Relaxed structures: I-42d CuGaS2(101) on F-43m GaAs(110)

3 cells of CuGaS2(101) on 4 of GaAs(110), with [13-1] along [1-1-1]; the film is strained by +0.4% and −3.7% in the plane and +1.4% along its normal. The learned potential PET-MAD placed the film on the substrate, for up to three pairs of terminations. DFT then relaxed up to 6 Å on each side of the interface, with the rest of the substrate held and the rest of the film rigid, and the same atoms of each slab alone.

The interface (48 As, 30 Cu, 78 Ga and 60 S atoms), relaxed in r2SCAN+rVV10:
216
Lattice="7.9899 5.6497 0 -7.9899 5.6497 0 0 0 60.48" pbc="T T F"
As -0.008 1.229 6.743
As -4.003 6.878 6.743
As -0.008 6.878 6.743
As 3.987 6.878 6.743
Ga -2.005 2.421 7.412
Ga 1.99 2.421 7.412
Ga -2.005 8.071 7.412
Ga 1.99 8.071 7.412
Ga -0.001 0.015 8.896
Ga -3.996 5.665 8.896
Ga -0.001 5.665 8.896
Ga 3.994 5.665 8.896
As -5.995 4.246 8.996
As -2 4.246 8.996
As 1.995 4.246 8.996
As 5.99 4.246 8.996
As -0.001 1.387 10.962
Ga -1.998 2.811 10.994
Ga 1.997 2.811 10.994
As -3.996 7.037 10.962
As -0.001 7.037 10.962
As 3.994 7.037 10.962
Ga -1.998 8.46 10.994
Ga 1.997 8.46 10.994
Ga 0 0 12.975
As -5.992 4.237 12.975
As -1.998 4.237 12.975
As 1.998 4.237 12.975
As 5.992 4.237 12.975
Ga -3.995 5.65 12.975
Ga 0 5.65 12.975
Ga 3.995 5.65 12.975
As 0 1.412 14.973
Ga -1.998 2.825 14.973
Ga 1.998 2.825 14.973
As -3.995 7.062 14.973
As 0 7.062 14.973
As 3.995 7.062 14.973
Ga -1.998 8.475 14.973
Ga 1.997 8.475 14.973
Ga 0 0 16.97
As -5.992 4.237 16.97
As -1.998 4.237 16.97
As 1.998 4.237 16.97
As 5.992 4.237 16.97
Ga -3.995 5.65 16.97
Ga 0 5.65 16.97
Ga 3.995 5.65 16.97
As 0 1.412 18.968
Ga -1.998 2.825 18.968
Ga 1.998 2.825 18.968
As -3.995 7.062 18.968
As 0 7.062 18.968
As 3.995 7.062 18.968
Ga -1.998 8.475 18.968
Ga 1.997 8.475 18.968
Ga 0 0 20.965
As -5.992 4.237 20.965
As -1.998 4.237 20.965
As 1.998 4.237 20.965
As 5.992 4.237 20.965
Ga -3.995 5.65 20.965
Ga 0 5.65 20.965
Ga 3.995 5.65 20.965
As 0 1.412 22.963
Ga -1.998 2.825 22.963
Ga 1.998 2.825 22.963
As -3.995 7.062 22.963
As 0 7.062 22.963
As 3.995 7.062 22.963
Ga -1.998 8.475 22.963
Ga 1.997 8.475 22.963
As 2.019 4.251 24.938
As 5.998 4.257 24.918
Ga -4.014 5.625 24.945
Ga 0.002 5.609 24.925
Ga 0.007 0.026 24.972
As -2.01 4.218 24.998
Ga 4.008 5.68 24.979
As 1.986 9.865 24.982
Ga -1.997 8.373 26.797
As 0.012 7.016 26.898
As -4.03 7.057 26.915
As -0.003 1.532 26.962
Ga 2.047 2.893 26.957
As 4.015 7.095 27.025
Ga 1.957 8.466 27.015
Ga -2.022 2.921 27.112
Ga 0.026 10.989 28.489
Ga 4.142 5.367 28.738
As -1.9 9.62 28.819
Ga -4.115 5.6 28.867
Ga 0.108 5.589 28.863
As 2.058 4.182 29.03
As 1.954 9.746 29.107
As -2.041 4.361 29.155
Cu -1.264 8.335 30.604
Cu 1.844 2.695 30.758
Cu -3.028 2.997 30.831
S 5.711 6.539 30.813
S -4.914 6.552 30.948
S 0.045 6.629 30.984
Cu -1.246 4.747 31.541
Cu -6.276 4.817 31.567
Cu 4.443 5.114 31.907
S 0.214 3.106 32.213
S 3.066 8.731 32.175
S -2.505 8.829 32.378
Ga -1.15 1.335 32.723
Ga 1.543 7.081 32.654
Ga -3.767 7.007 32.838
S 0.289 10.932 33.268
S -2.405 5.289 33.418
S 2.819 5.34 33.37
Ga 1.528 3.571 34.011
Ga -3.741 3.556 34.056
Ga -1.051 9.263 34.053
S 0.307 7.536 34.55
S -2.372 1.834 34.603
S -5.098 7.514 34.617
Cu -6.488 5.791 35.136
Cu 4.178 5.812 35.143
Cu -1.086 5.847 35.178
S -5.08 4.111 35.801
S 0.245 4.114 35.807
S 5.583 4.121 35.806
Cu -1.11 2.377 36.385
Cu -3.773 8.027 36.385
Cu 1.553 8.027 36.385
S 0.281 0.684 36.991
S -2.382 6.334 36.991
S 2.945 6.334 36.991
Ga -3.749 4.629 37.577
Ga 1.578 4.629 37.577
Ga -1.085 10.278 37.577
S -2.384 2.921 38.183
S 2.943 2.921 38.183
S 0.28 8.571 38.183
Ga 1.578 1.217 38.795
Ga -1.086 6.867 38.795
Ga 4.241 6.867 38.795
S -5.045 5.159 39.382
S 0.281 5.159 39.382
S 5.608 5.159 39.382
Cu -1.118 3.47 39.983
Cu 4.208 3.47 39.983
Cu 1.545 9.12 39.983
S 0.272 1.768 40.583
S -2.391 7.418 40.583
S 2.935 7.418 40.583
Cu -3.773 5.716 41.18
Cu 1.553 5.716 41.18
Cu 6.88 5.716 41.18
S -2.382 4.022 41.787
S 2.945 4.022 41.787
S 0.281 9.672 41.787
Ga 1.578 2.317 42.373
Ga -1.085 7.967 42.373
Ga 4.241 7.967 42.373
S -5.047 6.26 42.979
S 0.28 6.26 42.979
S 5.606 6.26 42.979
Ga -6.412 4.556 43.591
Ga -1.085 4.556 43.591
Ga 4.241 4.556 43.591
S 0.281 2.847 44.177
S -2.382 8.497 44.177
S 2.944 8.497 44.177
Cu -1.118 1.159 44.779
Cu -3.782 6.809 44.779
Cu 1.545 6.809 44.779
S -2.391 5.107 45.379
S 2.935 5.107 45.379
S 0.272 10.757 45.379
Cu -3.773 3.404 45.976
Cu 1.553 3.404 45.976
Cu -1.11 9.054 45.976
S -2.382 1.711 46.583
S -5.045 7.361 46.583
S 0.281 7.361 46.583
Ga -6.412 5.656 47.169
Ga -1.085 5.656 47.169
Ga 4.241 5.655 47.169
S -5.047 3.948 47.775
S 0.28 3.948 47.775
S -2.384 9.598 47.775
Ga -1.085 2.244 48.386
Ga -3.749 7.894 48.386
Ga 1.578 7.894 48.386
S 0.267 0.517 48.966
S -2.396 6.167 48.966
S 2.931 6.167 48.966
Cu -3.743 4.442 49.599
Cu 1.583 4.442 49.599
Cu -1.08 10.092 49.599
S -2.385 2.717 50.183
S 2.942 2.716 50.183
S 0.279 8.366 50.183
Cu 1.461 1.071 50.818
Cu -1.203 6.721 50.818
Cu 4.124 6.721 50.818
S -5.142 4.969 51.314
S 0.184 4.969 51.314
S 5.511 4.969 51.314
Ga -1.079 3.17 52.034
Ga 4.247 3.17 52.034
Ga 1.584 8.82 52.034
Ga -3.38 5.296 52.629
Ga 1.946 5.296 52.629
Ga 7.273 5.296 52.629
S 0.341 1.575 52.731
S -2.323 7.225 52.731
S 3.004 7.225 52.731
S -2.419 3.703 53.744
S 2.907 3.703 53.744
S 0.244 9.353 53.744

The strained slab of I-42d CuGaS2(101) alone (30 Cu, 30 Ga and 60 S atoms), relaxed in r2SCAN+rVV10:
120
Lattice="7.9899 5.6497 0 -7.9899 5.6497 0 0 0 38.4" pbc="T T F"
S -4.729 6.427 7.672
S 0.598 6.427 7.672
S 5.924 6.427 7.673
Cu 1.671 2.053 8.201
Cu -0.992 7.703 8.201
Cu 4.335 7.703 8.201
Cu -6.13 5.19 8.889
Cu -0.803 5.19 8.889
Cu 4.524 5.19 8.889
S 0.181 3.162 9.232
S -2.482 8.812 9.232
S 2.844 8.812 9.232
Ga -1.188 1.354 9.664
Ga -3.851 7.004 9.664
Ga 1.475 7.003 9.664
S -2.432 5.341 10.377
S 2.895 5.341 10.377
S 0.231 10.991 10.377
Ga -3.743 3.583 11.007
Ga 1.584 3.583 11.007
Ga -1.079 9.232 11.007
S -2.385 1.868 11.57
S -5.048 7.518 11.57
S 0.278 7.518 11.57
Cu -6.438 5.821 12.161
Cu -1.111 5.821 12.161
Cu 4.216 5.821 12.161
S -5.068 4.108 12.783
S 0.258 4.108 12.783
S 5.585 4.108 12.783
Cu -1.11 2.374 13.369
Cu -3.773 8.024 13.369
Cu 1.553 8.024 13.369
S 0.281 0.681 13.975
S -2.382 6.331 13.975
S 2.945 6.331 13.975
Ga -3.748 4.625 14.562
Ga 1.578 4.625 14.562
Ga -1.085 10.275 14.562
S -2.383 2.918 15.168
S 2.943 2.918 15.168
S 0.28 8.568 15.168
Ga 1.578 1.214 15.779
Ga -1.085 6.864 15.779
Ga 4.241 6.864 15.779
S -5.045 5.155 16.366
S 0.281 5.155 16.366
S 5.608 5.155 16.366
Cu -1.118 3.467 16.968
Cu 4.208 3.467 16.968
Cu 1.545 9.117 16.968
S 0.272 1.765 17.568
S -2.391 7.415 17.568
S 2.936 7.415 17.568
Cu -3.773 5.713 18.165
Cu 1.553 5.713 18.165
Cu 6.88 5.713 18.165
S -2.382 4.019 18.771
S 2.945 4.019 18.771
S 0.282 9.669 18.771
Ga 1.578 2.314 19.358
Ga -1.085 7.964 19.358
Ga 4.241 7.964 19.358
S -5.047 6.256 19.963
S 0.28 6.256 19.963
S 5.606 6.256 19.963
Ga -6.412 4.552 20.575
Ga -1.085 4.552 20.575
Ga 4.241 4.552 20.575
S 0.281 2.844 21.162
S -2.382 8.494 21.162
S 2.945 8.494 21.162
Cu -1.118 1.156 21.763
Cu -3.781 6.806 21.763
Cu 1.545 6.806 21.763
S -2.391 5.104 22.363
S 2.936 5.104 22.363
S 0.272 10.753 22.363
Cu -3.773 3.401 22.961
Cu 1.553 3.401 22.961
Cu -1.11 9.051 22.961
S -2.382 1.708 23.567
S -5.045 7.358 23.567
S 0.282 7.358 23.567
Ga -6.412 5.652 24.154
Ga -1.085 5.652 24.154
Ga 4.241 5.652 24.154
S -5.047 3.945 24.759
S 0.28 3.945 24.759
S -2.383 9.595 24.759
Ga -1.085 2.241 25.371
Ga -3.749 7.891 25.371
Ga 1.578 7.891 25.371
S 0.268 0.514 25.95
S -2.396 6.164 25.95
S 2.931 6.164 25.95
Cu -3.743 4.439 26.584
Cu 1.584 4.439 26.584
Cu -1.08 10.089 26.584
S -2.385 2.713 27.168
S 2.942 2.713 27.168
S 0.279 8.363 27.168
Cu 1.461 1.068 27.803
Cu -1.202 6.718 27.803
Cu 4.124 6.718 27.803
S -5.142 4.966 28.298
S 0.185 4.966 28.298
S 5.511 4.966 28.298
Ga -1.079 3.167 29.019
Ga 4.248 3.167 29.019
Ga 1.584 8.817 29.019
Ga -3.38 5.293 29.614
Ga 1.946 5.293 29.614
Ga 7.273 5.293 29.614
S 0.341 1.572 29.716
S -2.323 7.222 29.716
S 3.004 7.222 29.716
S -2.419 3.7 30.729
S 2.908 3.7 30.729
S 0.244 9.35 30.729

The interface (48 As, 30 Cu, 78 Ga and 60 S atoms), relaxed in r2SCAN+rVV10:
216
Lattice="7.9899 5.6497 0 -7.9899 5.6497 0 0 0 60.48" pbc="T T F"
As -0.008 1.229 6.775
As -4.003 6.878 6.775
As -0.008 6.878 6.775
As 3.987 6.878 6.775
Ga -2.005 2.421 7.444
Ga 1.99 2.421 7.444
Ga -2.005 8.071 7.444
Ga 1.99 8.071 7.444
Ga -0.001 0.015 8.928
Ga -3.996 5.665 8.928
Ga -0.001 5.665 8.928
Ga 3.994 5.665 8.928
As -5.995 4.246 9.028
As -2 4.246 9.028
As 1.995 4.246 9.028
As 5.99 4.246 9.028
As -0.001 1.387 10.994
Ga -1.998 2.811 11.025
Ga 1.997 2.811 11.025
As -3.996 7.037 10.994
As -0.001 7.037 10.994
As 3.994 7.037 10.994
Ga -1.998 8.46 11.025
Ga 1.997 8.46 11.025
Ga 0 0 13.007
As -5.992 4.237 13.007
As -1.998 4.237 13.007
As 1.998 4.237 13.007
As 5.992 4.237 13.007
Ga -3.995 5.65 13.007
Ga 0 5.65 13.007
Ga 3.995 5.65 13.007
As 0 1.412 15.005
Ga -1.998 2.825 15.005
Ga 1.998 2.825 15.005
As -3.995 7.062 15.005
As 0 7.062 15.005
As 3.995 7.062 15.005
Ga -1.998 8.475 15.005
Ga 1.997 8.475 15.005
Ga 0 0 17.002
As -5.992 4.237 17.002
As -1.998 4.237 17.002
As 1.998 4.237 17.002
As 5.992 4.237 17.002
Ga -3.995 5.65 17.002
Ga 0 5.65 17.002
Ga 3.995 5.65 17.002
As 0 1.412 19
Ga -1.998 2.825 19
Ga 1.998 2.825 19
As -3.995 7.062 19
As 0 7.062 19
As 3.995 7.062 19
Ga -1.998 8.475 19
Ga 1.997 8.475 19
Ga 0 0 20.997
As -5.992 4.237 20.997
As -1.998 4.237 20.997
As 1.998 4.237 20.997
As 5.992 4.237 20.997
Ga -3.995 5.65 20.997
Ga 0 5.65 20.997
Ga 3.995 5.65 20.997
As 0 1.412 22.995
Ga -1.998 2.825 22.995
Ga 1.998 2.825 22.995
As -3.995 7.062 22.995
As 0 7.062 22.995
As 3.995 7.062 22.995
Ga -1.998 8.475 22.995
Ga 1.997 8.475 22.995
As -5.987 4.233 25.017
As -1.993 4.203 24.997
As 1.969 4.228 24.989
As 5.985 4.289 24.953
Ga -3.994 5.628 24.965
Ga -0.02 5.638 24.958
Ga 3.969 5.648 24.988
Ga 0.016 0.03 25.068
As -0.011 7.179 26.846
As -4.065 7.134 26.897
Ga -2.049 8.476 26.877
Ga 1.9 2.858 27.021
As 4.057 7.031 26.992
Ga 2.076 8.427 27
Ga -1.964 2.884 27.078
As -0.009 1.333 27.203
Ga -3.954 5.542 28.682
Ga -0.202 5.762 28.748
As 1.804 4.407 28.914
As -2.112 9.755 28.949
Ga 3.96 5.626 29.014
As -1.966 4.219 29.094
As 2.175 9.692 29.11
Ga 0.055 10.946 29.149
S -5.384 7.038 30.618
S 4.794 7.173 30.599
S -0.073 7.19 30.655
Ga 1.453 3.289 31.077
Ga -1.634 8.805 31.133
Ga -4.558 3.307 31.202
S -0.296 10.682 31.683
S -3.039 4.861 31.935
S 2.556 4.983 32.072
Ga 6.306 6.736 32.314
Ga -4.261 6.621 32.513
Ga 1.078 6.577 32.53
S -0.204 2.783 32.711
S -2.864 8.382 32.993
S 2.27 8.437 33.077
Cu 0.968 10.237 33.546
Cu -1.567 4.38 33.603
Cu 3.859 4.444 33.809
S 5.108 6.273 34.207
S -0.313 6.156 34.264
S -5.65 6.266 34.265
Cu 0.878 2.347 34.69
Cu -1.608 7.932 34.83
Cu 3.666 7.945 34.789
S 2.381 3.948 35.441
S -2.924 3.979 35.418
S -0.261 9.66 35.395
Ga -4.285 5.71 36.004
Ga 1.058 5.698 36.021
Ga 6.379 5.723 36.013
S -0.259 1.784 36.609
S -2.923 7.434 36.609
S 2.404 7.434 36.609
Ga -1.624 3.488 37.221
Ga 3.702 3.488 37.221
Ga 1.039 9.138 37.221
S -5.584 5.196 37.808
S -0.258 5.196 37.808
S 5.069 5.196 37.808
Cu 1.006 1.235 38.409
Cu -1.657 6.884 38.409
Cu 3.669 6.884 38.409
S -2.93 2.937 39.009
S 2.396 2.937 39.009
S -0.267 8.586 39.009
Cu -4.312 4.639 39.606
Cu 1.014 4.639 39.606
Cu 6.341 4.639 39.606
S -0.258 0.683 40.213
S -2.921 6.332 40.213
S 2.406 6.332 40.213
Ga -1.624 2.388 40.799
Ga -4.288 8.038 40.799
Ga 1.039 8.038 40.799
S -5.586 4.095 41.405
S -0.259 4.095 41.405
S 5.067 4.095 41.405
Ga -6.951 5.799 42.017
Ga -1.624 5.799 42.017
Ga 3.702 5.799 42.017
S 2.405 1.858 42.603
S -0.258 7.508 42.603
S 5.069 7.508 42.603
Cu -4.321 3.546 43.205
Cu 1.006 3.546 43.205
Cu -1.657 9.196 43.205
S -2.93 5.248 43.805
S 2.396 5.248 43.805
S -0.267 10.898 43.805
Cu -1.649 1.301 44.402
Cu -4.313 6.951 44.402
Cu 1.014 6.951 44.402
S -0.258 2.994 45.009
S -2.921 8.644 45.009
S 2.406 8.644 45.009
Ga -1.624 4.699 45.595
Ga 3.702 4.699 45.595
Ga 1.039 10.349 45.595
S -5.586 6.407 46.201
S -0.259 6.407 46.201
S 5.067 6.407 46.201
Ga 1.039 2.461 46.813
Ga -1.624 8.111 46.813
Ga 3.702 8.111 46.813
S -2.921 4.169 47.399
S 2.406 4.169 47.399
S -0.258 9.819 47.399
Cu -4.321 5.857 48.001
Cu 1.006 5.857 48.001
Cu 6.333 5.857 48.001
S -0.267 1.91 48.601
S -2.93 7.559 48.601
S 2.396 7.559 48.601
Cu -1.642 3.624 49.199
Cu 3.684 3.624 49.199
Cu 1.021 9.274 49.199
S -5.577 5.321 49.808
S -0.251 5.321 49.808
S 5.076 5.321 49.808
Ga 1.064 1.39 50.375
Ga -1.599 7.039 50.375
Ga 3.727 7.039 50.375
S -2.957 3.148 50.988
S 2.37 3.148 50.988
S -0.293 8.798 50.988
Ga -4.367 4.811 51.715
Ga 0.96 4.811 51.715
Ga 6.286 4.811 51.715
S -0.356 0.989 52.13
S -3.019 6.639 52.13
S 2.307 6.639 52.13
Cu -1.316 3.019 52.481
Cu 4.01 3.019 52.481
Cu 1.347 8.669 52.481
Cu -6.846 5.522 53.134
Cu -1.519 5.522 53.134
Cu 3.807 5.521 53.134
S -5.255 4.259 53.704
S 0.072 4.259 53.704
S 5.398 4.259 53.704

The strained slab of I-42d CuGaS2(101) alone (30 Cu, 30 Ga and 60 S atoms), relaxed in r2SCAN+rVV10:
120
Lattice="7.9899 5.6497 0 -7.9899 5.6497 0 0 0 38.4" pbc="T T F"
S -5.626 7.205 7.661
S -0.3 7.205 7.661
S 5.027 7.206 7.661
S -2.871 5.068 8.707
S 2.455 5.068 8.707
S -0.208 10.718 8.707
Ga -3.945 3.147 8.767
Ga 1.381 3.146 8.766
Ga -1.282 8.796 8.767
Ga -4.301 6.665 9.376
Ga 1.026 6.665 9.376
Ga 6.352 6.665 9.376
S -0.367 2.817 10.093
S -3.03 8.467 10.093
S 2.297 8.467 10.093
Cu -1.721 4.579 10.608
Cu 3.606 4.579 10.608
Cu 0.943 10.229 10.608
S -5.591 6.225 11.233
S -0.264 6.225 11.233
S 5.062 6.224 11.233
Cu 1.019 2.29 11.809
Cu -1.645 7.94 11.809
Cu 3.682 7.94 11.809
S -2.943 4.008 12.445
S 2.383 4.008 12.445
S -0.28 9.658 12.445
Ga -4.296 5.731 13.033
Ga 1.03 5.731 13.033
Ga 6.357 5.731 13.033
S -0.269 1.798 13.636
S -2.932 7.448 13.636
S 2.395 7.448 13.636
Ga -1.634 3.502 14.248
Ga 3.693 3.502 14.248
Ga 1.029 9.152 14.248
S -5.594 5.211 14.835
S -0.267 5.211 14.835
S 5.059 5.211 14.835
Cu 0.997 1.249 15.436
Cu -1.667 6.899 15.436
Cu 3.66 6.899 15.436
S -2.94 2.951 16.036
S 2.387 2.951 16.036
S -0.276 8.601 16.036
Cu -4.322 4.654 16.634
Cu 1.005 4.654 16.634
Cu 6.331 4.654 16.634
S -0.267 0.697 17.24
S -2.93 6.347 17.24
S 2.396 6.347 17.24
Ga -1.634 2.402 17.826
Ga -4.297 8.052 17.826
Ga 1.029 8.052 17.826
S -5.595 4.11 18.432
S -0.269 4.11 18.432
S 5.058 4.11 18.432
Ga -6.96 5.814 19.044
Ga -1.634 5.814 19.044
Ga 3.693 5.814 19.044
S 2.396 1.872 19.631
S -0.267 7.522 19.631
S 5.059 7.522 19.631
Cu -4.33 3.561 20.232
Cu 0.997 3.561 20.232
Cu -1.667 9.21 20.232
S -2.94 5.263 20.832
S 2.387 5.263 20.832
S -0.276 10.912 20.832
Cu -1.659 1.315 21.43
Cu -4.322 6.965 21.43
Cu 1.005 6.965 21.43
S -0.267 3.009 22.036
S -2.93 8.658 22.036
S 2.396 8.658 22.036
Ga -1.634 4.714 22.622
Ga 3.693 4.714 22.622
Ga 1.029 10.364 22.622
S -5.595 6.421 23.228
S -0.269 6.421 23.228
S 5.058 6.421 23.228
Ga 1.029 2.475 23.84
Ga -1.634 8.125 23.84
Ga 3.693 8.125 23.84
S -2.931 4.184 24.427
S 2.396 4.184 24.427
S -0.267 9.834 24.427
Cu -4.33 5.872 25.028
Cu 0.997 5.872 25.028
Cu 6.323 5.872 25.028
S -0.276 1.924 25.628
S -2.94 7.574 25.628
S 2.387 7.574 25.628
Cu -1.652 3.639 26.226
Cu 3.675 3.639 26.226
Cu 1.012 9.288 26.226
S -5.587 5.336 26.835
S -0.26 5.336 26.835
S 5.066 5.336 26.835
Ga 1.054 1.404 27.402
Ga -1.609 7.054 27.402
Ga 3.718 7.054 27.402
S -2.966 3.163 28.016
S 2.361 3.163 28.016
S -0.303 8.812 28.016
Ga -4.376 4.826 28.743
Ga 0.95 4.826 28.743
Ga 6.277 4.826 28.743
S -0.365 1.004 29.158
S -3.029 6.654 29.158
S 2.298 6.654 29.158
Cu -1.326 3.034 29.509
Cu 4.001 3.034 29.509
Cu 1.337 8.684 29.509
Cu -6.855 5.536 30.162
Cu -1.529 5.536 30.162
Cu 3.798 5.536 30.162
S -5.264 4.274 30.731
S 0.062 4.274 30.731
S 5.389 4.274 30.731
